Relaxed structures: amorphous Si0.7Sc0.3O1.13N0.48 on GaN

The learned potential PET-MAD made the insulator by melting and quenching. DFT then relaxed each cell, the stacks only partly.

A periodic stack with two interfaces, and hydrogen caps where the channel is cut (Ga120H18N147O61Sc15Si35), relaxed in r2SCAN:
396
Lattice="9.5674 5.5237 0 -9.5674 5.5237 0 0 0 48.1492" pbc="T T T"
Ga -9.508 5.504 0.002
Ga -1.594 8.326 0.033
Ga -4.729 2.811 0.113
Ga -1.541 2.791 0.082
Ga 4.82 2.794 0.097
Ga -3.189 5.577 0.051
Ga 3.226 5.528 0.172
N 0.092 1.853 0.553
N -1.578 4.646 0.622
N 1.587 4.631 0.647
N 7.984 4.647 0.638
N -0.034 7.341 0.617
N -6.337 7.37 0.641
N 3.185 7.4 0.63
N 1.624 10.067 0.646
N -3.129 1.875 0.692
N -4.752 4.644 0.682
N 4.851 4.65 0.714
N -3.156 7.417 0.675
Ga -3.18 1.84 2.624
Ga 0.022 1.84 2.564
Ga -4.784 4.615 2.616
Ga -1.589 4.617 2.583
Ga 1.581 4.602 2.588
Ga 4.799 4.61 2.634
Ga 7.972 4.611 2.59
Ga -6.379 7.363 2.592
Ga -3.183 7.375 2.619
Ga -0.004 7.356 2.578
Ga 3.179 7.377 2.604
Ga 1.602 10.115 2.591
N 0 0 3.237
N -4.784 2.762 3.237
N -1.595 2.762 3.237
N 1.595 2.762 3.237
N 4.784 2.762 3.237
N -6.378 5.524 3.237
N -3.189 5.524 3.237
N 0 5.524 3.237
N 3.189 5.524 3.237
N 6.378 5.524 3.237
N -1.595 8.286 3.237
N 1.595 8.286 3.237
Ga 0 0 5.194
Ga -4.784 2.762 5.194
Ga -1.595 2.762 5.194
Ga 1.595 2.762 5.194
Ga 4.784 2.762 5.194
Ga -6.378 5.524 5.194
Ga -3.189 5.524 5.194
Ga 0 5.524 5.194
Ga 3.189 5.524 5.194
Ga 6.378 5.524 5.194
Ga -1.595 8.286 5.194
Ga 1.595 8.286 5.194
N -3.189 1.841 5.835
N 0 1.841 5.835
N 3.189 1.841 5.835
N -7.973 4.603 5.835
N -4.784 4.603 5.835
N -1.595 4.603 5.835
N 1.595 4.603 5.835
N 4.784 4.603 5.835
N 7.973 4.603 5.835
N -3.189 7.365 5.835
N 0 7.365 5.835
N 3.189 7.365 5.835
Ga -3.189 1.841 7.792
Ga 0 1.841 7.792
Ga 3.189 1.841 7.792
Ga -7.973 4.603 7.792
Ga -4.784 4.603 7.792
Ga -1.595 4.603 7.792
Ga 1.595 4.603 7.792
Ga 4.784 4.603 7.792
Ga 7.973 4.603 7.792
Ga -3.189 7.365 7.792
Ga 0 7.365 7.792
Ga 3.189 7.365 7.792
N 0 0 8.432
N -4.784 2.762 8.432
N -1.595 2.762 8.432
N 1.595 2.762 8.432
N 4.784 2.762 8.432
N -6.378 5.524 8.432
N -3.189 5.524 8.432
N 0 5.524 8.432
N 3.189 5.524 8.432
N 6.378 5.524 8.432
N -1.595 8.286 8.432
N 1.595 8.286 8.432
Ga 0 0 10.389
Ga -4.784 2.762 10.389
Ga -1.595 2.762 10.389
Ga 1.595 2.762 10.389
Ga 4.784 2.762 10.389
Ga -6.378 5.524 10.389
Ga -3.189 5.524 10.389
Ga 0 5.524 10.389
Ga 3.189 5.524 10.389
Ga 6.378 5.524 10.389
Ga -1.595 8.286 10.389
Ga 1.595 8.286 10.389
N -3.189 1.841 11.029
N 0 1.841 11.029
N 3.189 1.841 11.029
N -7.973 4.603 11.029
N -4.784 4.603 11.029
N -1.595 4.603 11.029
N 1.595 4.603 11.029
N 4.784 4.603 11.029
N 7.973 4.603 11.029
N -3.189 7.365 11.029
N 0 7.365 11.029
N 3.189 7.365 11.029
H -3.189 1.841 12.049
H 0 1.841 12.049
H 3.189 1.841 12.049
H -7.973 4.603 12.049
H -1.595 4.603 12.049
H 4.784 4.603 12.049
H -3.189 7.365 12.049
H 0 7.365 12.049
H 3.189 7.365 12.049
H -3.189 1.841 16.009
H 0 1.841 16.009
H 3.189 1.841 16.009
H -7.973 4.603 16.009
H -1.595 4.603 16.009
H 4.784 4.603 16.009
H -3.189 7.365 16.009
H 0 7.365 16.009
H 3.189 7.365 16.009
N -3.189 1.841 17.029
N 0 1.841 17.029
N 3.189 1.841 17.029
N -7.973 4.603 17.029
N -4.784 4.603 17.029
N -1.595 4.603 17.029
N 1.595 4.603 17.029
N 4.784 4.603 17.029
N 7.973 4.603 17.029
N -3.189 7.365 17.029
N 0 7.365 17.029
N 3.189 7.365 17.029
Ga 0 0 17.669
Ga -4.784 2.762 17.669
Ga -1.595 2.762 17.669
Ga 1.595 2.762 17.669
Ga 4.784 2.762 17.669
Ga -6.378 5.524 17.669
Ga -3.189 5.524 17.669
Ga 0 5.524 17.669
Ga 3.189 5.524 17.669
Ga 6.378 5.524 17.669
Ga -1.595 8.286 17.669
Ga 1.595 8.286 17.669
N 0 0 19.626
N -4.784 2.762 19.626
N -1.595 2.762 19.626
N 1.595 2.762 19.626
N 4.784 2.762 19.626
N -6.378 5.524 19.626
N -3.189 5.524 19.626
N 0 5.524 19.626
N 3.189 5.524 19.626
N 6.378 5.524 19.626
N -1.595 8.286 19.626
N 1.595 8.286 19.626
Ga -3.189 1.841 20.266
Ga 0 1.841 20.266
Ga 3.189 1.841 20.266
Ga -7.973 4.603 20.266
Ga -4.784 4.603 20.266
Ga -1.595 4.603 20.266
Ga 1.595 4.603 20.266
Ga 4.784 4.603 20.266
Ga 7.973 4.603 20.266
Ga -3.189 7.365 20.266
Ga 0 7.365 20.266
Ga 3.189 7.365 20.266
N -3.189 1.841 22.223
N 0 1.841 22.223
N 3.189 1.841 22.223
N -7.973 4.603 22.223
N -4.784 4.603 22.223
N -1.595 4.603 22.223
N 1.595 4.603 22.223
N 4.784 4.603 22.223
N 7.973 4.603 22.223
N -3.189 7.365 22.223
N 0 7.365 22.223
N 3.189 7.365 22.223
Ga 0 0 22.863
Ga -4.784 2.762 22.863
Ga -1.595 2.762 22.863
Ga 1.595 2.762 22.863
Ga 4.784 2.762 22.863
Ga -6.378 5.524 22.863
Ga -3.189 5.524 22.863
Ga 0 5.524 22.863
Ga 3.189 5.524 22.863
Ga 6.378 5.524 22.863
Ga -1.595 8.286 22.863
Ga 1.595 8.286 22.863
N 0 0 24.82
N -4.784 2.762 24.82
N -1.595 2.762 24.82
N 1.595 2.762 24.82
N 4.784 2.762 24.82
N -6.378 5.524 24.82
N -3.189 5.524 24.82
N 0 5.524 24.82
N 3.189 5.524 24.82
N 6.378 5.524 24.82
N -1.595 8.286 24.82
N 1.595 8.286 24.82
Ga 3.181 1.84 25.43
Ga 7.963 4.596 25.415
Ga -3.193 7.364 25.406
Ga 1.6 10.116 25.435
Ga 0.001 1.843 25.461
Ga -3.204 1.852 25.475
Ga -4.786 4.587 25.48
Ga -1.595 4.604 25.456
Ga 1.59 4.61 25.512
Ga 4.773 4.608 25.464
Ga 0.005 7.351 25.497
Ga 3.203 7.366 25.526
N -3.233 7.356 27.315
N -1.631 10.084 27.322
N -0.012 1.81 27.428
N 3.159 1.836 27.35
N -4.813 4.569 27.427
N -1.646 4.581 27.393
N 4.735 4.595 27.431
N 6.331 7.373 27.409
N 1.59 10.083 27.365
N 1.554 4.603 27.499
N -0.015 7.299 27.48
N 3.205 7.347 27.504
Ga -4.816 8.265 27.911
Ga -0.02 10.968 27.881
Ga -1.64 2.738 28.006
Ga -6.406 5.5 27.989
Ga -3.237 5.525 27.968
Ga 6.349 5.531 27.997
Ga -1.637 8.234 27.973
Ga 1.593 2.74 28.084
Ga 1.587 8.264 28.093
Ga -0.1 5.449 28.17
Ga 3.166 5.514 28.152
Ga -4.775 2.772 28.304
N 6.667 5.457 29.807
O -6.45 5.735 29.793
O -3.12 5.881 29.771
O -4.846 7.882 29.849
O -0.214 10.724 29.75
O -1.46 2.761 29.851
N -1.966 8.355 29.854
O 1.574 8.431 29.877
N 1.767 2.581 30.001
O -0.332 4.978 30.004
O 3.127 5.323 30.036
Si -1.599 9.965 30.274
Si -3.262 7.369 30.375
Si -6.386 7.189 30.456
Sc 0.011 1.582 30.72
Si -4.576 2.943 30.82
Si -1.559 4.106 31.061
Sc 1.302 4.436 31.14
O -3.211 3.676 31.396
Si 6.224 5.564 31.415
Si 2.004 8.48 31.413
O -5.971 3.518 31.52
Si 3.623 5.76 31.581
N 5.087 6.9 31.678
O 5.029 4.537 31.853
N 7.798 4.882 31.938
N -0.403 3.193 32.044
O -1.573 5.505 32.049
N 2.119 6.863 31.976
O -6.287 7.211 32.038
O -3.442 7.369 32.009
O 0.868 9.38 32.24
N 2.724 4.658 32.674
O 0.22 0.822 32.784
Sc 4.103 3.109 33.049
Si -2.518 6.388 32.973
Si -0.321 10.276 32.952
Si -0.513 2.215 33.452
Si 2.2 6.12 33.549
O -3.541 5.445 33.813
O -2.016 1.683 33.905
Sc 5.416 7.739 33.854
O -1.762 7.389 33.99
N 3.552 6.879 34.271
N -0.7 9.9 34.546
O 1.018 5.789 34.569
O 0.269 2.693 34.746
N 3.783 3.168 35.07
Si -1.546 8.537 35.118
Si -3.263 4.912 35.328
O 5.712 6.422 35.426
O -4.043 3.484 35.476
N 3.985 4.343 35.618
Sc 7.543 5.692 35.577
Si 4.078 6.046 35.624
O -2.937 9.27 35.632
Sc 0.195 4.397 35.726
O -1.728 4.717 35.673
O -3.922 6.075 36.292
O -1.003 7.844 36.496
Sc 4.9 2.886 36.752
N 3.88 6.71 37.151
Sc -3.945 2.318 37.345
O 0.772 3.879 37.575
O 7.304 6.215 37.626
Si -3.779 5.749 37.931
Si -1.477 7.794 38.055
N 3.589 3.897 38.239
O -3.853 4.168 38.165
O -2.386 6.486 38.352
O -4.903 6.808 38.42
O -2.339 9.191 38.396
Si 3.743 5.649 38.455
Si 1.905 4.089 38.652
Si 6.891 5.265 38.933
O -0.151 7.523 38.897
N 2.126 5.735 39.154
N 5.236 5.897 39.265
Sc 3.977 2.476 39.845
Si 1.079 6.925 39.771
O 1.944 8.294 39.922
O 1.882 3.031 39.957
N 7.226 5.316 40.618
O -6.534 5.104 40.769
Si 5.446 5.313 40.914
N 5.049 3.67 41.008
Si 2.193 9.329 41.099
O 0.474 6.379 41.179
Si 1.916 2.962 41.615
O -1.742 7.604 41.732
O 0.747 9.829 41.848
O 3.192 1.97 41.919
O 0.458 2.414 41.941
O -1.589 4.905 42.003
N 4.422 6.203 42.048
Sc -1.508 9.526 41.966
N -4.164 3.781 42.207
O 2.229 4.417 42.2
Si -0.831 6.35 42.155
O 2.966 8.502 42.286
Si 4.491 7.896 42.518
Sc -5.618 5.389 42.559
Si -2.588 3.86 42.797
Sc -4.505 8.389 42.853
Si 3.224 5.324 43.134
N -2.102 2.267 43.188
Si -0.448 2.139 43.254
O 6.741 3.993 43.446
Si 0.924 10.419 43.422
O -0.078 0.607 43.631
N -4.261 6.515 43.736
O -0.393 6.516 43.748
O -7.143 5.109 43.843
O 4.672 7.639 44.138
O 0.005 9.251 44.131
N 4.065 4.203 44.189
N 2.24 6.261 44.166
O 0.077 3.275 44.334
N -2.434 4.46 44.508
Si -3.432 5.754 44.896
Si 0.744 6.397 44.934
Sc -3.149 2.127 45.195
Si -0.913 4.074 45.347
Sc 6.381 4.099 45.316
Sc 3.271 7.422 45.538
Si 3.493 3.984 45.766
Si -0.007 9.097 45.752
N -0.058 5.35 46.087
N 1.173 7.875 46.077
O 6.542 5.837 46.248
O 2.244 3.13 46.312
O -1.53 8.607 46.252
O -1.527 2.928 46.377
O 4.866 3.255 46.434
O -3.477 6.038 46.444
O 0.259 10.537 46.397
O -4.652 2.76 46.459
O 3.429 5.515 46.476
Ga 0.009 5.52 48.004
Ga 1.704 2.815 48.058
Ga -6.361 5.509 48.098
Ga 6.408 5.604 48.142
Ga 1.546 8.228 48.102
